Relaxed structures: MgCl2 on PtTe2

In the stack, the two sheets are strained by up to about 3% to share a cell.

The stack (Cl18Mg9Pt7Te14), relaxed in r2SCAN+rVV10:
48
Lattice="10.6715 0 0 5.3358 9.2418 0 0 0 23.2598" pbc="T T F"
Te 4.573 0.881 7.042
Te 11.435 2.202 7.044
Te 7.62 3.524 7.045
Te 3.811 4.842 7.046
Te 10.671 6.162 7.037
Te 6.858 7.479 7.043
Te 13.716 8.804 7.042
Pt 10.669 0 8.41
Pt 6.857 1.322 8.413
Pt 3.05 2.641 8.414
Pt 9.91 3.964 8.411
Pt 6.096 5.282 8.418
Pt 12.955 6.603 8.411
Pt 9.146 7.921 8.409
Te 2.288 0.433 9.776
Te 9.146 1.767 9.773
Te 5.336 3.081 9.789
Te 12.199 4.404 9.782
Te 8.387 5.724 9.785
Te 4.564 7.042 9.781
Te 11.429 8.362 9.784
Cl 2.088 1.206 13.505
Cl 5.65 1.194 13.476
Cl 9.198 1.192 13.486
Cl 3.865 4.276 13.487
Cl 7.428 4.275 13.478
Cl 10.972 4.273 13.5
Cl 5.658 7.36 13.477
Cl 9.208 7.36 13.477
Cl 12.758 7.354 13.462
Mg 0.29 0.166 14.864
Mg 3.879 0.159 14.885
Mg 7.43 0.166 14.862
Mg 2.093 3.248 14.914
Mg 5.661 3.245 14.882
Mg 9.198 3.244 14.889
Mg 3.861 6.349 14.861
Mg 7.43 6.329 14.88
Mg 10.985 6.337 14.882
Cl 3.879 2.22 16.283
Cl 7.425 2.216 16.279
Cl 10.975 2.217 16.285
Cl 5.641 5.309 16.266
Cl 9.202 5.308 16.282
Cl 12.763 5.315 16.276
Cl 7.42 8.386 16.271
Cl 10.993 8.383 16.277
Cl 14.532 8.383 16.271
